Relaxed structures: Pnma NiGe(001) on R-3m Bi3Se4(0001)

7 cells of NiGe(001) on 8 of Bi3Se4(0001), with [130] along [41-50]; the film is strained by +3.0% and −1.2% in the plane and −0.9% along its normal. The learned potential PET-MAD placed the film on the substrate, for up to three pairs of terminations. DFT then relaxed up to 6 Å on each side of the interface, with the rest of the substrate held and the rest of the film rigid, and the same atoms of each slab alone.

The strained slab of Pnma NiGe(001) alone (56 Ge and 56 Ni atoms), relaxed in r2SCAN+rVV10:
112
Lattice="-2.1635 11.242 0 -10.8176 -3.7473 0 0 0 24" pbc="T T F"
Ge -7.868 8.353 6.816
Ge -10.612 2.208 6.932
Ge -3.481 3.051 6.88
Ge -12.212 5.172 6.855
Ge -6.171 5.399 6.991
Ge -8.186 -0.368 7.123
Ge -1.947 0.029 7.058
Ni -5.845 -0.715 7.585
Ni -8.297 1.98 7.596
Ni -10.068 4.382 7.619
Ni -3.82 5.247 7.553
Ni -12.575 7.36 7.556
Ni -5.742 7.618 7.577
Ni -1.369 2.232 7.664
Ni -7.698 -2.475 8.064
Ni -3.826 1.081 8.088
Ni -5.541 3.417 8.064
Ni -8.094 6.43 8.086
Ni -1.592 6.96 8.116
Ni -3.45 9.291 8.076
Ni -10.166 0.354 8.224
Ge -7.943 4.05 8.494
Ge -1.707 4.498 8.516
Ge -5.915 9.828 8.484
Ge -10.081 -1.926 8.579
Ge -10.445 6.552 8.592
Ge -6.193 1.295 8.657
Ge -3.851 7.143 8.781
Ge -6.566 -1.329 9.743
Ge -6.659 7.266 9.733
Ge -2.302 10.444 9.746
Ge -8.818 1.381 9.799
Ge -2.361 1.891 9.751
Ge -10.967 4.032 9.755
Ge -4.434 4.55 9.752
Ni -8.944 -0.944 10.316
Ni -2.533 -0.415 10.264
Ni -11.218 1.734 10.281
Ni -4.71 2.257 10.31
Ni -6.828 4.961 10.307
Ni -9.034 7.616 10.297
Ni -2.488 8.166 10.35
Ni -0.353 1.211 10.927
Ni -6.828 0.669 10.962
Ni -9.005 3.375 10.978
Ni -2.483 3.875 10.979
Ni -11.146 6.027 10.967
Ni -4.674 6.557 10.973
Ni -6.806 9.239 10.982
Ge -10.915 -0.233 11.547
Ge -8.766 -2.914 11.566
Ge -4.43 0.302 11.565
Ge -6.614 2.987 11.561
Ge -8.757 5.669 11.565
Ge -2.268 6.181 11.581
Ge -4.438 8.88 11.567
Ge -8.186 -0.335 12.561
Ge -1.695 0.2 12.561
Ge -10.349 2.341 12.561
Ge -3.859 2.877 12.561
Ge -6.022 5.553 12.561
Ge -8.186 8.23 12.561
Ge -1.695 8.765 12.561
Ni -5.789 -0.707 13.172
Ni -7.953 1.969 13.172
Ni -1.462 2.505 13.172
Ni -10.116 4.646 13.172
Ni -3.626 5.181 13.172
Ni -12.28 7.323 13.172
Ni -5.789 7.858 13.172
Ni -7.933 -2.293 13.838
Ni -10.096 0.384 13.838
Ni -3.606 0.919 13.838
Ni -5.769 3.596 13.838
Ni -7.933 6.273 13.838
Ni -1.442 6.808 13.838
Ni -3.606 9.485 13.838
Ge -10.316 -1.923 14.374
Ge -5.988 1.289 14.374
Ge -8.152 3.966 14.374
Ge -1.661 4.501 14.374
Ge -10.316 6.643 14.374
Ge -3.825 7.178 14.374
Ge -5.989 9.855 14.374
Ge -6.602 -1.294 15.497
Ge -8.766 1.382 15.497
Ge -2.275 1.918 15.497
Ge -10.929 4.059 15.497
Ge -4.439 4.594 15.497
Ge -6.602 7.271 15.497
Ge -2.275 10.483 15.497
Ni -8.971 -0.913 15.987
Ni -2.48 -0.377 15.987
Ni -11.134 1.764 15.987
Ni -4.644 2.299 15.987
Ni -6.807 4.976 15.987
Ni -8.971 7.653 15.987
Ni -2.48 8.188 15.987
Ni -6.742 0.747 16.576
Ni -0.251 1.283 16.576
Ni -8.906 3.424 16.576
Ni -2.415 3.959 16.576
Ni -11.069 6.101 16.576
Ni -4.579 6.636 16.576
Ni -6.742 9.313 16.576
Ge -8.777 -2.903 17.105
Ge -10.941 -0.226 17.105
Ge -4.45 0.309 17.105
Ge -6.613 2.986 17.105
Ge -8.777 5.662 17.105
Ge -2.286 6.198 17.105
Ge -4.45 8.874 17.105
